Relaxed structures from a DFT study of Te on N's site at the extrinsic stacking fault on (0001) in GaN (P63mc)

They can include metastable forms and reference structures, such as a clean host or a free molecule. Learned potentials proposed many of the starting structures, and made any amorphous part.

A guest at one site (Ga132N131Te, charge +1), relaxed in r2SCAN:
264
Lattice="9.551 -5.5143 0 0 11.0286 0 0 0 28.5262" pbc="T T T"
Ga 4.776 -2.757 -0.002
Ga 7.961 -2.758 -0.002
Ga 0.001 0 0
Ga 3.184 0 0
Ga 6.368 0 -0.002
Ga 1.593 2.756 -0.001
Ga 4.776 2.756 -0.002
Ga 7.96 2.757 -0.002
Ga 0.001 5.514 -0.002
Ga 3.184 5.514 -0.002
Ga 6.368 5.514 -0.002
Ga 1.593 8.272 -0.002
N 4.777 -2.757 1.945
N 7.961 -2.758 1.945
N 0.001 0 1.947
N 3.184 0 1.947
N 6.368 -0.001 1.945
N 1.593 2.757 1.947
N 4.776 2.756 1.945
N 7.96 2.757 1.945
N 0.001 5.514 1.945
N 3.184 5.514 1.945
N 6.368 5.514 1.945
N 1.593 8.272 1.945
Ga 6.369 -3.677 2.577
Ga 1.593 -0.92 2.58
Ga 4.777 -0.92 2.58
Ga 7.96 -0.92 2.577
Ga 0.001 1.838 2.58
Ga 3.185 1.838 2.58
Ga 6.368 1.838 2.577
Ga 1.593 4.596 2.58
Ga 4.776 4.595 2.577
Ga 7.959 4.595 2.58
Ga 0.001 7.352 2.577
Ga 3.184 7.352 2.577
N 6.369 -3.677 4.526
N 1.593 -0.92 4.532
N 4.778 -0.92 4.531
N 7.961 -0.92 4.526
N 0 1.838 4.532
N 3.185 1.838 4.532
N 6.368 1.838 4.526
N 1.593 4.597 4.531
N 4.776 4.594 4.526
N 7.958 4.594 4.531
N 0.001 7.353 4.526
N 3.184 7.353 4.526
Ga 7.957 -2.756 5.159
Ga 3.186 -0.001 5.158
Ga 6.371 0.001 5.157
Ga 9.549 0.002 5.157
Ga 1.593 2.759 5.158
Ga 4.779 2.758 5.159
Ga 7.959 2.753 5.157
Ga 3.187 5.516 5.157
Ga 6.365 5.515 5.157
Ga 1.593 8.268 5.159
Ga 4.777 8.268 5.157
Ga -0.001 11.027 5.158
N 7.956 -2.755 7.113
N 3.189 -0.003 7.113
N 6.376 0.001 7.109
N 9.546 0.005 7.109
N 7.958 2.749 7.109
N 1.593 2.762 7.113
N 4.781 2.759 7.113
N 3.19 5.52 7.109
N 6.36 5.516 7.109
N 9.547 5.511 7.113
N 1.593 8.266 7.113
N 4.779 8.263 7.109
Ga 9.547 -3.674 7.729
Ga 4.792 -0.928 7.721
Ga 7.963 -0.919 7.748
Ga 3.189 1.84 7.729
Ga 6.367 1.835 7.748
Ga 9.55 1.84 7.748
Ga 1.593 4.613 7.722
Ga 4.774 4.596 7.748
Ga 7.945 4.586 7.722
Ga 6.369 7.349 7.748
Ga 3.187 7.354 7.748
Ga 1.593 10.104 7.729
N 4.812 -0.94 9.67
N 7.969 -0.921 9.707
N 0 1.839 9.687
N 3.186 1.839 9.687
N 6.362 1.831 9.707
N 9.549 1.846 9.707
N 1.593 4.636 9.67
N 4.768 4.593 9.707
N 7.925 4.575 9.67
N 6.374 7.345 9.707
N 3.188 7.361 9.707
N 1.593 10.108 9.687
Ga 3.229 -0.026 10.247
Ga 1.593 2.808 10.247
Ga 9.508 5.488 10.247
Ga 4.786 -2.762 10.336
Ga 7.963 -2.759 10.337
Ga 6.377 -0.006 10.336
Ga 4.774 2.755 10.337
Ga 7.951 2.752 10.336
Ga 0.002 5.524 10.336
Ga 3.184 5.524 10.336
Ga 6.36 5.508 10.336
Ga 1.593 8.274 10.337
N 3.241 -0.033 12.204
N 1.593 2.821 12.204
N 9.496 5.482 12.204
N 4.783 -2.759 12.298
N 7.961 -2.758 12.305
N 6.372 -0.005 12.298
N 4.775 2.756 12.305
N 7.954 2.756 12.298
N 0.003 5.52 12.298
N 3.183 5.52 12.298
N 6.364 5.509 12.298
N 1.593 8.272 12.305
Ga 1.593 0.918 12.452
Ga 6.367 -1.838 12.944
Ga 9.542 -1.83 12.934
Ga 4.79 0.923 12.934
Ga 7.96 0.919 12.931
Ga 3.195 3.685 12.934
Ga 6.37 3.677 12.944
Ga 9.549 3.662 12.934
Ga 1.593 6.431 12.944
Ga 4.776 6.433 12.931
Ga 7.947 6.437 12.934
Ga 3.187 9.177 12.934
N 6.351 -1.828 14.907
N 9.495 -1.752 14.91
Te 1.593 0.919 14.886
N 4.88 0.925 14.91
N 7.96 0.919 14.889
N 9.506 3.583 14.91
N 6.386 3.686 14.907
N 3.242 3.762 14.91
N 1.593 6.413 14.907
N 4.776 6.433 14.889
N 7.857 6.439 14.91
N 3.231 9.097 14.91
Ga 4.77 -0.916 15.569
Ga 7.9 -0.866 15.564
Ga 9.536 1.758 15.564
Ga 6.445 1.863 15.564
Ga 1.593 4.587 15.568
Ga 4.837 4.648 15.564
Ga 7.967 4.598 15.569
Ga 3.201 7.273 15.564
Ga 6.292 7.378 15.564
Ga 9.177 -3.46 15.72
Ga 3.56 2.054 15.72
Ga 1.593 9.676 15.72
N 6.352 -3.663 17.52
N 4.769 -0.915 17.516
N 7.94 -0.912 17.52
N 6.384 1.851 17.52
N 1.593 4.587 17.516
N 4.796 4.602 17.52
N 7.967 4.599 17.516
N 0.005 7.331 17.52
N 3.181 7.331 17.52
N 9.493 -3.643 17.607
N 3.243 1.872 17.607
N 1.593 10.041 17.607
Ga 7.902 -2.724 18.245
Ga 3.192 -0.005 18.185
Ga 6.358 0.015 18.178
Ga 9.544 -0.017 18.178
Ga 1.593 2.765 18.185
Ga 4.835 2.79 18.245
Ga 7.979 2.758 18.178
Ga 3.193 5.497 18.178
Ga 6.379 5.529 18.178
Ga 9.545 5.51 18.185
Ga 1.593 8.204 18.245
Ga 4.758 8.272 18.178
N 0.002 0 20.125
N 3.183 0 20.125
N 6.363 0.006 20.121
N 9.549 -0.008 20.121
N 1.593 2.755 20.124
N 7.968 2.758 20.121
N 3.188 5.507 20.121
N 6.373 5.52 20.121
N 4.769 8.272 20.121
N 7.942 -2.747 20.163
N 4.795 2.767 20.163
N 1.593 8.25 20.163
Ga 9.549 -3.675 20.772
Ga 4.774 -0.918 20.774
Ga 7.953 -0.908 20.787
Ga 3.187 1.839 20.772
Ga 6.381 1.838 20.787
Ga 9.546 1.826 20.787
Ga 1.593 4.592 20.774
Ga 4.783 4.606 20.787
Ga 7.962 4.596 20.774
Ga 3.191 7.34 20.787
Ga 6.355 7.352 20.787
Ga 1.593 10.106 20.772
N 1.593 -0.92 22.713
N 4.777 -0.92 22.714
N 7.959 -0.915 22.723
N 0 1.838 22.713
N 3.185 1.838 22.713
N 6.372 1.837 22.723
N 9.549 1.835 22.723
N 1.593 4.595 22.714
N 4.778 4.599 22.723
N 7.96 4.595 22.714
N 3.187 7.349 22.723
N 6.364 7.351 22.723
Ga 4.775 -2.756 23.366
Ga 7.959 -2.757 23.359
Ga 0.001 0 23.358
Ga 3.184 0 23.358
Ga 6.366 0 23.366
Ga 1.593 2.756 23.358
Ga 4.777 2.757 23.359
Ga 7.961 2.758 23.366
Ga 0.002 5.512 23.366
Ga 3.184 5.512 23.366
Ga 6.37 5.514 23.366
Ga 1.593 8.27 23.359
N 4.776 -2.757 25.306
N 7.96 -2.758 25.302
N 0.001 0 25.301
N 3.184 0 25.301
N 6.367 0 25.306
N 1.593 2.757 25.301
N 4.776 2.757 25.302
N 7.96 2.758 25.306
N 0.001 5.513 25.306
N 3.184 5.513 25.306
N 6.369 5.514 25.306
N 1.593 8.271 25.302
Ga 6.369 -3.676 25.944
Ga 1.593 -0.919 25.942
Ga 4.775 -0.919 25.945
Ga 7.96 -0.92 25.944
Ga 0.001 1.838 25.942
Ga 3.184 1.838 25.942
Ga 6.368 1.838 25.944
Ga 1.593 4.593 25.945
Ga 4.777 4.594 25.944
Ga 7.962 4.596 25.945
Ga 0.002 7.352 25.944
Ga 3.184 7.352 25.944
N 6.368 -3.676 27.888
N 1.593 -0.919 27.887
N 4.775 -0.919 27.889
N 7.96 -0.92 27.888
N 0.001 1.838 27.887
N 3.184 1.837 27.887
N 6.368 1.838 27.888
N 1.593 4.594 27.889
N 4.776 4.595 27.888
N 7.961 4.595 27.889
N 0.001 7.352 27.888
N 3.184 7.352 27.888

A guest at one site (Ga132N131Te, charge +1), relaxed in r2SCAN:
264
Lattice="9.551 -5.5143 0 0 11.0286 0 0 0 28.5262" pbc="T T T"
N 4.775 -2.757 1.933
N 7.961 -2.757 1.94
N 0 0 1.944
N 3.184 -0.002 1.94
N 6.368 0 1.934
N 1.591 2.757 1.94
N 4.776 2.757 1.933
N 7.958 2.758 1.94
N 0 5.513 1.933
N 3.184 5.514 1.934
N 6.368 5.513 1.94
N 1.593 8.272 1.94
Ga 6.365 -3.675 2.562
Ga 1.592 -0.919 2.573
Ga 4.779 -0.921 2.565
Ga 7.96 -0.916 2.565
Ga 0 1.838 2.573
Ga 3.186 1.839 2.562
Ga 6.364 1.836 2.565
Ga 1.592 4.598 2.565
Ga 4.773 4.593 2.565
Ga 7.959 4.595 2.573
Ga 0 7.349 2.562
Ga 3.187 7.351 2.565
N 6.361 -3.673 4.513
N 1.593 -0.92 4.533
N 4.781 -0.922 4.518
N 7.959 -0.913 4.518
N 0 1.839 4.533
N 3.189 1.841 4.513
N 6.362 1.834 4.518
N 1.592 4.601 4.518
N 4.77 4.592 4.518
N 7.958 4.594 4.533
N 0 7.345 4.513
N 3.189 7.349 4.518
Ga 7.946 -2.749 5.135
Ga 3.197 0.006 5.135
Ga 7.958 2.742 5.135
Ga 1.604 2.765 5.135
Ga 6.354 5.521 5.135
Ga 1.593 8.256 5.135
Ga 4.773 -2.756 5.155
Ga 0 0 5.157
Ga 6.367 0 5.155
Ga 4.777 2.758 5.155
Ga 0 5.512 5.155
Ga 3.183 5.514 5.155
N 4.772 -2.756 7.114
N 7.935 -2.74 7.086
N -0.001 0 7.148
N 3.21 0.012 7.086
N 6.367 0 7.113
N 7.956 2.728 7.086
N 1.615 2.774 7.086
N 4.778 2.759 7.114
N -0.001 5.511 7.114
N 3.183 5.514 7.113
N 6.34 5.526 7.086
N 1.594 8.242 7.086
Ga 6.363 -3.674 7.743
Ga 1.651 -0.954 7.659
Ga 4.783 -0.921 7.748
Ga 7.956 -0.912 7.748
Ga 3.187 1.84 7.743
Ga 6.362 1.831 7.748
Ga -0.001 1.908 7.659
Ga 1.594 4.603 7.748
Ga 4.767 4.594 7.748
Ga 7.898 4.56 7.659
Ga -0.001 7.348 7.743
Ga 3.188 7.346 7.748
N 1.655 -0.956 9.611
N -0.001 1.912 9.611
N 7.894 4.558 9.611
N 6.367 -3.677 9.708
N 4.779 -0.921 9.707
N 7.958 -0.914 9.707
N 3.182 1.838 9.708
N 6.363 1.835 9.707
N 1.592 4.6 9.707
N 4.77 4.593 9.707
N 3.187 7.349 9.707
N -0.001 7.353 9.708
Ga -0.001 0 9.794
Ga 4.771 -2.755 10.347
Ga 7.948 -2.749 10.342
Ga 3.195 0.005 10.342
Ga 6.366 0 10.339
Ga 7.956 2.744 10.341
Ga 1.602 2.766 10.342
Ga 4.778 2.759 10.347
Ga -0.001 5.511 10.347
Ga 3.183 5.514 10.339
Ga 6.354 5.519 10.341
Ga 1.593 8.258 10.342
N 4.757 -2.747 12.31
N 7.9 -2.672 12.316
Te -0.001 0 12.25
N 3.286 0.008 12.316
N 6.366 0 12.296
N 7.913 2.664 12.316
N 1.649 2.843 12.316
N 4.792 2.768 12.31
N -0.001 5.494 12.31
N 3.183 5.515 12.296
N 6.264 5.522 12.316
N 1.636 8.179 12.316
Ga 3.176 -1.834 12.971
Ga 6.306 -1.786 12.969
Ga 9.55 -1.846 12.971
Ga 7.943 0.841 12.969
Ga 4.85 0.945 12.969
Ga 3.243 3.728 12.969
Ga 6.374 3.681 12.971
Ga 1.606 6.356 12.969
Ga 4.699 6.46 12.969
Ga 7.595 -4.385 13.123
Ga 1.954 1.129 13.123
Ga 9.55 3.257 13.123
N 3.175 -1.833 14.919
N 6.347 -1.831 14.926
N 4.791 0.933 14.926
N 7.963 0.899 14.926
N -0.001 3.667 14.919
N 3.203 3.683 14.926
N 6.375 3.681 14.919
N 1.587 6.413 14.926
N 4.759 6.448 14.926
N 7.901 -4.562 15.012
N 1.648 0.952 15.012
N -0.001 9.125 15.012
Ga 6.31 -3.643 15.647
Ga 1.598 -0.923 15.59
Ga 4.763 -0.904 15.579
Ga 7.952 -0.936 15.579
Ga -0.001 1.846 15.59
Ga 6.385 1.842 15.579
Ga 3.24 1.871 15.647
Ga 1.598 4.578 15.579
Ga 4.787 4.61 15.579
Ga 7.952 4.592 15.59
Ga -0.001 7.287 15.647
Ga 3.165 7.356 15.579
N 1.592 -0.919 17.533
N 4.769 -0.913 17.524
N 7.957 -0.927 17.524
N 0 1.838 17.533
N 6.375 1.841 17.524
N 1.593 4.588 17.524
N 4.781 4.601 17.524
N 7.959 4.596 17.533
N 3.176 7.355 17.524
N 6.347 -3.664 17.567
N 3.203 1.85 17.567
N 0 7.33 17.567
Ga 7.957 -2.758 18.187
Ga 4.756 -2.746 18.194
Ga 0 0 18.182
Ga 3.183 0.002 18.187
Ga 6.367 0 18.174
Ga 1.593 2.756 18.187
Ga 4.794 2.768 18.194
Ga 7.961 2.757 18.187
Ga 0 5.493 18.194
Ga 3.183 5.515 18.174
Ga 6.368 5.517 18.187
Ga 1.59 8.271 18.187
N 4.769 -2.753 20.131
N 7.959 -2.758 20.126
N 0 0 20.123
N 3.183 0.001 20.126
N 6.367 0 20.118
N 1.592 2.757 20.126
N 4.782 2.761 20.131
N 7.96 2.758 20.126
N 0 5.507 20.131
N 3.184 5.515 20.118
N 6.368 5.515 20.126
N 1.591 8.272 20.126
Ga 6.365 -3.674 20.766
Ga 1.591 -0.918 20.769
Ga 4.775 -0.915 20.77
Ga 7.957 -0.921 20.77
Ga 0 1.838 20.769
Ga 3.186 1.84 20.766
Ga 6.371 1.837 20.77
Ga 1.595 4.594 20.77
Ga 4.776 4.599 20.77
Ga 7.96 4.596 20.769
Ga 0 7.35 20.766
Ga 3.181 7.351 20.77
N 6.367 -3.676 22.709
N 1.592 -0.919 22.711
N 4.776 -0.918 22.712
N 7.959 -0.919 22.712
N 0.001 1.838 22.711
N 3.185 1.839 22.709
N 6.369 1.837 22.712
N 1.594 4.595 22.712
N 4.776 4.597 22.712
N 7.96 4.596 22.711
N 0.001 7.352 22.709
N 3.183 7.352 22.712
Ga 4.776 -2.757 23.35
Ga 7.959 -2.758 23.351
Ga 0.001 0 23.352
Ga 3.184 0.001 23.351
Ga 6.368 0 23.353
Ga 1.593 2.757 23.351
Ga 4.776 2.758 23.35
Ga 7.961 2.757 23.351
Ga 0.001 5.514 23.35
Ga 3.184 5.514 23.353
Ga 6.368 5.515 23.351
Ga 1.591 8.272 23.351
N 4.776 -2.757 25.296
N 7.96 -2.758 25.296
N 0.001 0 25.297
N 3.184 0 25.296
N 6.368 0 25.297
N 1.592 2.756 25.296
N 4.776 2.757 25.296
N 7.96 2.758 25.296
N 0.001 5.514 25.296
N 3.184 5.514 25.297
N 6.369 5.514 25.296
N 1.592 8.272 25.296
Ga 6.368 -3.676 25.933
Ga 1.592 -0.919 25.933
Ga 4.776 -0.919 25.932
Ga 7.96 -0.92 25.932
Ga 0.001 1.838 25.933
Ga 3.184 1.838 25.933
Ga 6.369 1.838 25.932
Ga 1.592 4.594 25.932
Ga 4.777 4.595 25.932
Ga 7.96 4.595 25.933
Ga 0.001 7.353 25.933
Ga 3.184 7.353 25.932
N 6.369 -3.677 27.881
N 1.592 -0.919 27.882
N 4.775 -0.919 27.879
N 7.96 -0.92 27.879
N 0.001 1.837 27.882
N 3.184 1.838 27.881
N 6.369 1.838 27.879
N 1.592 4.594 27.879
N 4.777 4.596 27.879
N 7.96 4.595 27.882
N 0.001 7.353 27.881
N 3.183 7.353 27.879
Ga 4.775 -2.757 28.51
Ga 7.96 -2.757 28.515
Ga 0 0 28.517
Ga 3.184 -0.001 28.515
Ga 6.368 0 28.511
Ga 1.592 2.757 28.515
Ga 4.777 2.757 28.51
Ga 7.959 2.758 28.515
Ga 0 5.514 28.51
Ga 3.184 5.514 28.511
Ga 6.368 5.514 28.515
Ga 1.593 8.272 28.515

A guest at one site (Ga132N131Te, charge +1), relaxed in r2SCAN:
264
Lattice="9.551 -5.5143 0 0 11.0286 0 0 0 28.5262" pbc="T T T"
Ga 4.776 -2.757 0.012
Ga 7.961 -2.758 0.012
Ga 0.002 0 0.01
Ga 3.184 0 0.009
Ga 6.367 0 0.01
Ga 1.593 2.756 0.009
Ga 4.776 2.756 0.009
Ga 7.959 2.756 0.012
Ga 0.002 5.513 0.012
Ga 3.184 5.512 0.01
Ga 6.367 5.513 0.012
Ga 1.592 8.272 0.012
N 4.776 -2.757 1.955
N 7.96 -2.758 1.955
N 0.001 -0.001 1.954
N 3.184 0 1.954
N 6.368 -0.001 1.954
N 1.593 2.756 1.954
N 4.776 2.756 1.954
N 7.959 2.756 1.955
N 0.001 5.513 1.955
N 3.184 5.513 1.954
N 6.367 5.513 1.955
N 1.592 8.271 1.955
Ga 6.368 -3.677 2.59
Ga 1.592 -0.919 2.591
Ga 4.776 -0.919 2.591
Ga 7.96 -0.92 2.591
Ga 0.001 1.837 2.591
Ga 3.184 1.837 2.591
Ga 6.368 1.837 2.591
Ga 1.593 4.594 2.591
Ga 4.776 4.594 2.591
Ga 7.96 4.595 2.591
Ga 0.001 7.352 2.59
Ga 3.184 7.352 2.591
N 6.368 -3.677 4.536
N 1.592 -0.919 4.538
N 4.777 -0.919 4.538
N 7.96 -0.92 4.538
N 0.001 1.837 4.538
N 3.184 1.837 4.538
N 6.368 1.837 4.538
N 1.593 4.595 4.538
N 4.776 4.595 4.538
N 7.959 4.594 4.538
N 0.001 7.352 4.536
N 3.184 7.352 4.538
Ga 4.777 -2.758 5.17
Ga 7.959 -2.759 5.17
Ga 3.184 -0.001 5.17
Ga 6.369 -0.001 5.171
Ga 1.592 2.757 5.17
Ga 4.777 2.757 5.17
Ga 7.961 2.756 5.17
Ga 0.001 5.515 5.17
Ga 3.184 5.515 5.171
Ga 6.368 5.515 5.17
Ga 1.591 8.271 5.17
Ga 0 11.027 5.171
N 4.779 -2.758 7.119
N 7.958 -2.76 7.119
N 3.184 -0.002 7.12
N 6.371 -0.002 7.122
N 1.591 2.757 7.12
N 4.777 2.757 7.12
N 7.961 2.754 7.119
N 0.002 5.516 7.119
N 3.184 5.517 7.122
N 6.367 5.516 7.119
N 9.549 5.512 7.122
N 1.59 8.271 7.119
Ga 9.55 -3.678 7.748
Ga 4.778 -0.921 7.748
Ga 7.966 -0.923 7.748
Ga 3.184 1.837 7.746
Ga 6.37 1.837 7.748
Ga 1.592 4.597 7.748
Ga 4.777 4.597 7.748
Ga 7.954 4.591 7.748
Ga 3.184 7.358 7.748
Ga 1.591 10.107 7.748
Ga 6.368 -3.677 7.757
Ga 0.001 7.352 7.757
N 6.368 -3.677 9.713
N 9.549 -3.681 9.701
N 4.781 -0.92 9.701
N 7.974 -0.928 9.699
N 3.184 1.837 9.699
N 6.371 1.833 9.701
N 1.595 4.599 9.701
N 4.774 4.599 9.701
N 7.945 4.586 9.699
N 0.001 7.352 9.713
N 3.184 7.369 9.699
N 1.588 10.109 9.701
Ga 4.778 -2.753 10.34
Ga 7.963 -2.761 10.34
Ga 3.184 -0.005 10.315
Ga 6.385 -0.01 10.309
Ga 1.589 2.758 10.315
Ga 4.78 2.758 10.315
Ga 7.957 2.753 10.34
Ga 0.006 5.513 10.34
Ga 3.184 5.533 10.309
Ga 6.363 5.513 10.34
Ga 9.535 5.504 10.309
Ga 1.591 8.275 10.34
N 7.967 -2.765 12.302
N 4.779 -2.748 12.302
N 3.184 -0.002 12.276
N 6.405 -0.022 12.259
N 7.953 2.749 12.302
N 1.591 2.757 12.276
N 4.777 2.757 12.276
N 0.011 5.511 12.302
N 6.358 5.511 12.302
N 9.515 5.493 12.259
N 3.184 5.556 12.259
N 1.59 8.281 12.302
Ga 1.546 0.892 12.838
Ga 4.822 0.892 12.838
Ga 3.184 3.729 12.838
Ga 3.184 -1.835 12.934
Ga 6.379 -1.843 12.931
Ga 7.969 0.912 12.931
Ga 0.004 3.674 12.934
Ga 6.365 3.674 12.934
Ga 9.541 3.671 12.931
Ga 1.594 6.444 12.931
Ga 4.775 6.444 12.931
Ga 7.951 6.426 12.931
N 1.535 0.885 14.793
N 4.834 0.885 14.793
N 3.184 3.742 14.793
N 3.184 -1.836 14.903
N 6.375 -1.839 14.894
N 7.964 0.912 14.894
N 0.003 3.674 14.903
N 6.366 3.674 14.903
N 9.544 3.675 14.894
N 1.596 6.439 14.894
N 4.773 6.439 14.894
N 7.956 6.427 14.894
Ga 3.184 1.837 15.026
Ga 6.368 -3.677 15.524
Ga 9.539 -3.674 15.529
Ga 4.78 -0.932 15.529
Ga 7.959 -0.919 15.544
Ga 6.381 1.84 15.529
Ga 1.584 4.604 15.529
Ga 4.785 4.604 15.529
Ga 7.961 4.595 15.544
Ga 0.001 7.352 15.524
Ga 3.184 7.351 15.544
Ga 1.588 10.097 15.529
N 6.368 -3.677 17.479
N 9.448 -3.674 17.505
N 4.825 -1.011 17.505
N 7.944 -0.91 17.509
Te 3.184 1.838 17.454
N 6.471 1.84 17.505
N 7.976 4.604 17.509
N 1.538 4.682 17.505
N 4.83 4.682 17.505
N 3.184 7.333 17.509
N 0.001 7.352 17.479
N 1.543 10.018 17.505
Ga 7.883 -2.738 18.161
Ga 0.007 0.003 18.176
Ga 6.361 0.003 18.176
Ga 9.496 0.055 18.16
Ga 8.036 2.776 18.16
Ga 3.184 5.506 18.176
Ga 6.423 5.57 18.16
Ga 1.572 8.195 18.161
Ga 4.797 8.195 18.16
Ga 3.184 -0.431 18.309
Ga 1.219 2.972 18.309
Ga 5.149 2.972 18.309
N 7.949 -2.754 20.114
N 0.006 0.002 20.125
N 6.363 0.002 20.125
N 9.542 0.007 20.114
N 7.971 2.761 20.114
N 3.184 5.508 20.125
N 6.377 5.521 20.114
N 1.59 8.259 20.114
N 4.778 8.259 20.114
N 3.184 -0.064 20.194
N 1.537 2.788 20.193
N 4.831 2.788 20.193
Ga 3.184 1.837 20.737
Ga 6.368 -3.677 20.781
Ga 9.516 -3.689 20.812
Ga 4.804 -0.944 20.812
Ga 7.959 -0.919 20.773
Ga 6.403 1.826 20.812
Ga 1.585 4.631 20.812
Ga 4.784 4.631 20.812
Ga 7.961 4.595 20.773
Ga 0.001 7.352 20.781
Ga 3.184 7.351 20.773
Ga 1.565 10.084 20.812
N 6.368 -3.677 22.72
N 9.541 -3.683 22.74
N 4.787 -0.926 22.739
N 7.962 -0.921 22.716
N 3.184 1.837 22.688
N 6.379 1.832 22.74
N 1.592 4.607 22.739
N 4.776 4.607 22.74
N 7.958 4.593 22.716
N 0.001 7.352 22.72
N 3.184 7.354 22.716
N 1.582 10.103 22.74
Ga 7.954 -2.754 23.377
Ga 3.184 0 23.358
Ga 6.376 -0.005 23.382
Ga 9.546 0.002 23.377
Ga 1.593 2.756 23.358
Ga 4.775 2.756 23.358
Ga 7.965 2.76 23.377
Ga 3.184 5.523 23.382
Ga 6.374 5.517 23.377
Ga 9.544 5.509 23.382
Ga 1.593 8.264 23.377
Ga 4.776 8.264 23.377
N 7.958 -2.756 25.314
N 3.184 0.001 25.301
N 6.37 -0.002 25.317
N 9.549 0 25.314
N 1.594 2.756 25.301
N 4.775 2.756 25.301
N 7.962 2.758 25.314
N 3.184 5.516 25.317
N 6.371 5.514 25.314
N 9.55 5.513 25.317
N 1.593 8.268 25.314
N 4.775 8.268 25.314
Ga 3.184 1.837 25.95
Ga 6.368 -3.677 25.96
Ga 1.594 -0.919 25.952
Ga 4.774 -0.919 25.952
Ga 7.96 -0.92 25.962
Ga 0.002 1.839 25.952
Ga 6.367 1.839 25.952
Ga 1.592 4.593 25.952
Ga 4.777 4.593 25.952
Ga 7.96 4.595 25.962
Ga 0.001 7.352 25.96
Ga 3.184 7.352 25.962
N 6.368 -3.677 27.899
N 1.593 -0.919 27.894
N 4.775 -0.919 27.894
N 7.96 -0.92 27.901
N 0.001 1.838 27.894
N 3.184 1.837 27.892
N 6.367 1.838 27.894
N 1.592 4.594 27.894
N 4.776 4.594 27.894
N 7.96 4.594 27.901
N 0.001 7.352 27.899
N 3.184 7.352 27.901
